Relaxed structures from a DFT study of these cases:
- the reaction Al* + F* + CH3OH(g) → Al(OCH3)* + HF(g) at a top Al atom (originally bonded to 3 F and 3 O) on fluorinated α-Al2O3(0001), with 10.2 F per nm²
- the reaction Al(OCH3)* + 2 F* → Al vacancy + AlF2(OCH3)(g) at a top Al atom (originally bonded to 3 F and 3 O) on fluorinated α-Al2O3(0001), with 10.2 F per nm²
- the reaction Al* + 3 F* → Al vacancy + AlF3(g) at a top Al atom (originally bonded to 3 F and 3 O) on fluorinated α-Al2O3(0001), with 10.2 F per nm²
- the reaction Al* + 3 F* + CH3OH(g) → Al vacancy + AlF2(OCH3)(g) + HF(g) at a top Al atom (originally bonded to 3 F and 3 O) on fluorinated α-Al2O3(0001), with 10.2 F per nm²
- gaseous AlF2(OCH3)
- the reaction Al* + F* + Si(CH3)3(OCH3)(g) → Al(OCH3)* + SiF(CH3)3(g) at a top Al atom (originally bonded to 3 F and 3 O) on fluorinated α-Al2O3(0001), with 10.2 F per nm²
- the reaction Al* + 3 F* + Si(CH3)3(OCH3)(g) → Al vacancy + AlF2(OCH3)(g) + SiF(CH3)3(g) at a top Al atom (originally bonded to 3 F and 3 O) on fluorinated α-Al2O3(0001), with 10.2 F per nm²
- a top Al atom (originally bonded to 3 F and 3 O) carrying 1 OCH3 (the surface has 1 F fewer) on fluorinated α-Al2O3(0001), with 10.2 F per nm²

They can include metastable forms and reference structures, such as a clean host or a free molecule. Learned potentials proposed many of the starting structures, and made any amorphous part.

A slab (Al56CF27H3O71), relaxed in r2SCAN+rVV10 with the first 42 atoms held:
158
Lattice="12.5758 0 0 -6.2879 10.891 0 0 0 30" pbc="T T F"
F 8.126 1.446 6.001
F 3.639 3.002 6.001
F -0.848 4.56 6
F 7.23 6.113 6.001
F 2.74 7.672 6
F -1.755 9.225 6
F 6.331 10.783 6
Al 0.031 0.167 7.603
Al 8.114 1.724 7.604
Al 3.624 3.28 7.603
Al -0.867 4.836 7.604
Al 7.217 6.391 7.604
Al 2.726 7.947 7.604
Al -1.766 9.503 7.603
F 8.436 0.029 8.319
F 3.944 1.584 8.319
F -0.547 3.14 8.318
F 7.538 4.697 8.318
F 3.046 6.253 8.318
F -1.445 7.808 8.318
F 6.639 9.364 8.318
O 11.106 0.622 8.385
O 1.325 1.072 8.357
O 6.614 2.178 8.385
O 9.409 2.628 8.357
O 2.123 3.734 8.385
O 4.918 4.184 8.357
O -2.368 5.29 8.385
O 0.427 5.74 8.357
O 5.716 6.846 8.385
O -4.065 7.295 8.357
O 1.225 8.402 8.385
O 4.02 8.852 8.357
O -3.267 9.957 8.384
O -0.472 10.407 8.357
Al 5.508 1.033 9.221
Al 1.017 2.589 9.221
Al 9.102 4.145 9.221
Al 4.61 5.701 9.221
Al 0.118 7.257 9.221
Al -4.372 8.813 9.221
Al 3.712 10.369 9.221
Al 2.668 0.476 9.542
Al 10.751 2.03 9.537
Al 6.246 3.581 9.547
Al 1.768 5.134 9.547
Al -2.728 6.692 9.54
Al 5.358 8.246 9.541
Al 0.869 9.807 9.537
O 4.297 0.105 10.47
O 6.816 0.517 10.484
O 9.612 0.904 10.466
O -0.206 1.672 10.458
O 2.323 2.083 10.489
O 5.118 2.451 10.476
O 7.875 3.233 10.458
O 10.409 3.65 10.486
O 0.629 4.013 10.474
O 3.385 4.781 10.465
O 5.918 5.194 10.479
O 8.712 5.573 10.48
O -1.109 6.336 10.469
O 1.421 6.755 10.487
O 4.222 7.124 10.468
O 6.992 7.884 10.471
O -3.065 8.301 10.49
O -0.266 8.684 10.472
O 2.497 9.44 10.465
O 5.02 9.861 10.482
O -4.753 10.235 10.464
Al 0.027 0.018 11.277
Al 8.082 1.575 11.278
Al 3.603 3.124 11.334
Al -0.88 4.681 11.3
Al 7.184 6.226 11.305
Al 2.715 7.778 11.302
Al -1.78 9.349 11.285
Al 5.371 1.044 11.848
Al 0.901 2.603 11.834
Al 8.949 4.175 11.812
Al 4.459 5.691 11.827
Al 0.004 7.249 11.811
Al -4.49 8.797 11.817
Al 3.589 10.353 11.796
O 8.381 0.138 12.638
O 11.182 0.498 12.609
O 1.073 0.951 12.64
O 6.689 2.04 12.636
O 9.184 2.526 12.597
O 4.694 4.057 12.62
O 0.195 5.608 12.627
O 5.769 6.733 12.618
O -1.498 7.925 12.648
O 1.285 8.301 12.631
O 3.8 8.707 12.644
O 6.572 9.463 12.622
O -3.194 9.844 12.615
O 3.855 1.668 12.659
O -0.632 3.228 12.661
O 2.188 3.61 12.652
O 7.455 4.805 12.688
O -2.331 5.155 12.694
O 2.955 6.362 12.667
O 8.314 7.135 12.669
O -0.677 10.283 12.7
Al 10.757 2.081 13.441
Al 0.964 9.889 13.534
Al 2.675 0.548 13.557
Al 6.245 3.651 13.634
Al -2.624 6.812 13.574
Al 5.438 8.33 13.557
Al 1.813 5.204 13.658
Al 8.043 1.585 13.874
Al -0.927 4.668 13.912
Al 7.074 6.233 13.899
Al 2.602 7.79 13.902
Al -1.876 9.335 13.877
Al 6.207 10.841 13.876
Al 3.503 3.095 13.964
F 6.99 0.392 14.696
F 5.075 2.725 14.716
O 7.636 3.079 14.74
F 0.589 4.282 14.739
O 6.79 7.771 14.726
O -3.006 8.228 14.725
O 5.06 9.718 14.698
F -2.251 10.807 14.725
O 9.628 1.175 14.754
O 2.445 1.931 14.773
O 10.544 3.477 14.801
O 3.188 4.654 14.778
O 5.982 5.13 14.764
O -1.328 6.195 14.774
O 1.478 6.699 14.752
F 4.156 7.244 14.812
F -0.33 8.834 14.816
O 2.294 9.337 14.783
O -4.837 10.512 14.858
O -0.417 1.425 14.956
F 8.629 5.612 15.018
Al 8.94 3.923 15.423
Al -4.535 8.793 15.445
Al 3.589 10.37 15.351
Al 4.471 5.547 15.523
Al -0.03 7.112 15.516
Al 1.217 1.279 15.786
Al 10.783 1.983 16.162
O 10.343 0.305 16.882
F 9.314 3.055 16.869
F 4.47 5.844 17.133
F -0.065 7.376 17.128
F -4.579 8.78 17.09
F -0.701 2.674 17.215
F 1.388 0.999 17.385
H 5.489 9.894 17.685
C 4.734 10.604 18.028
H 11.512 0.508 18.585
H 3.993 10.104 18.647

A slab (Al56CF27H3O71), relaxed in r2SCAN+rVV10 with the first 42 atoms held:
158
Lattice="12.5758 0 0 -6.2879 10.891 0 0 0 30" pbc="T T F"
F 8.126 1.446 6.001
F 3.639 3.002 6.001
F -0.848 4.56 6
F 7.23 6.113 6.001
F 2.74 7.672 6
F -1.755 9.225 6
F 6.331 10.783 6
Al 0.031 0.167 7.603
Al 8.114 1.724 7.604
Al 3.624 3.28 7.603
Al -0.867 4.836 7.604
Al 7.217 6.391 7.604
Al 2.726 7.947 7.604
Al -1.766 9.503 7.603
F 8.436 0.029 8.319
F 3.944 1.584 8.319
F -0.547 3.14 8.318
F 7.538 4.697 8.318
F 3.046 6.253 8.318
F -1.445 7.808 8.318
F 6.639 9.364 8.318
O 11.106 0.622 8.385
O 1.325 1.072 8.357
O 6.614 2.178 8.385
O 9.409 2.628 8.357
O 2.123 3.734 8.385
O 4.918 4.184 8.357
O -2.368 5.29 8.385
O 0.427 5.74 8.357
O 5.716 6.846 8.385
O -4.065 7.295 8.357
O 1.225 8.402 8.385
O 4.02 8.852 8.357
O -3.267 9.957 8.384
O -0.472 10.407 8.357
Al 5.508 1.033 9.221
Al 1.017 2.589 9.221
Al 9.102 4.145 9.221
Al 4.61 5.701 9.221
Al 0.118 7.257 9.221
Al -4.372 8.813 9.221
Al 3.712 10.369 9.221
Al 2.665 0.473 9.547
Al 10.751 2.026 9.536
Al 6.245 3.58 9.547
Al 1.771 5.135 9.541
Al -2.729 6.694 9.541
Al 5.363 8.251 9.539
Al 0.866 9.808 9.539
O 4.298 0.108 10.47
O 6.815 0.516 10.482
O 9.609 0.905 10.467
O -0.208 1.673 10.46
O 2.322 2.087 10.485
O 5.117 2.452 10.478
O 7.872 3.233 10.461
O 10.406 3.647 10.487
O 0.626 4.017 10.467
O 3.389 4.784 10.459
O 5.921 5.197 10.483
O 8.712 5.571 10.482
O -1.102 6.329 10.478
O 1.421 6.752 10.495
O 4.226 7.128 10.464
O 6.995 7.885 10.466
O -3.06 8.295 10.486
O -0.266 8.682 10.475
O 2.496 9.441 10.468
O 5.015 9.863 10.48
O -4.753 10.235 10.463
Al 0.024 0.009 11.307
Al 8.076 1.571 11.275
Al 3.602 3.123 11.326
Al -0.88 4.672 11.286
Al 7.19 6.239 11.307
Al 2.723 7.786 11.296
Al -1.787 9.35 11.291
Al 0.903 2.59 11.819
Al 8.94 4.174 11.812
Al 4.481 5.693 11.812
Al 0.007 7.249 11.812
Al -4.488 8.813 11.827
Al 3.596 10.357 11.799
Al 5.346 1.042 11.862
O 8.378 0.135 12.642
O 11.179 0.492 12.615
O 1.063 0.958 12.628
O 6.678 2.039 12.641
O 9.177 2.524 12.6
O 2.173 3.637 12.623
O 4.688 4.058 12.614
O 2.976 6.376 12.646
O 5.771 6.738 12.615
O 1.291 8.295 12.636
O 6.561 9.467 12.599
O -3.172 9.838 12.603
O 3.833 1.667 12.675
O -0.631 3.242 12.659
O 7.454 4.801 12.701
O -2.334 5.163 12.688
O 0.208 5.587 12.658
O 8.314 7.137 12.671
O -1.484 7.917 12.654
O 3.803 8.714 12.657
O -0.672 10.282 12.703
Al 10.766 2.066 13.414
Al 0.959 9.885 13.532
Al 6.231 3.647 13.637
Al 1.862 5.233 13.57
Al -2.624 6.823 13.572
Al 5.461 8.362 13.554
Al 2.614 0.539 13.661
Al 8.028 1.583 13.867
Al 3.496 3.078 13.94
Al -0.965 4.665 13.889
Al 7.056 6.233 13.902
Al 2.612 7.79 13.903
Al -1.889 9.352 13.88
Al 6.283 10.886 13.953
F 6.991 0.384 14.7
O 2.321 2.001 14.709
F 5.054 2.726 14.722
O 3.158 4.65 14.748
O 1.472 6.662 14.724
O 6.78 7.759 14.733
O -2.978 8.208 14.737
O 5.083 9.748 14.712
O -4.778 10.406 14.744
F -2.234 10.832 14.735
O 9.607 1.165 14.756
O 7.617 3.065 14.759
O 10.499 3.491 14.782
O 5.961 5.123 14.762
O -1.316 6.17 14.782
F 4.138 7.238 14.824
F -0.322 8.831 14.815
O 2.292 9.325 14.796
O -0.439 1.544 14.883
F 0.533 4.12 14.872
F 8.609 5.617 15.045
Al 3.592 10.357 15.339
Al 8.909 3.935 15.424
Al -4.527 8.8 15.424
Al 4.445 5.531 15.52
Al -0.025 7.117 15.497
Al 0.982 2.49 15.744
Al 10.717 1.968 16.081
O 10.369 0.322 16.871
F 9.353 3.049 16.87
F -0.589 2.7 16.983
F 1.832 2.843 17.12
F 4.446 5.828 17.13
F -0.023 7.354 17.115
F -4.586 8.791 17.078
H 5.706 10.1 17.586
C 4.829 10.623 17.97
H 4.178 9.929 18.497
H 11.426 0.527 18.645
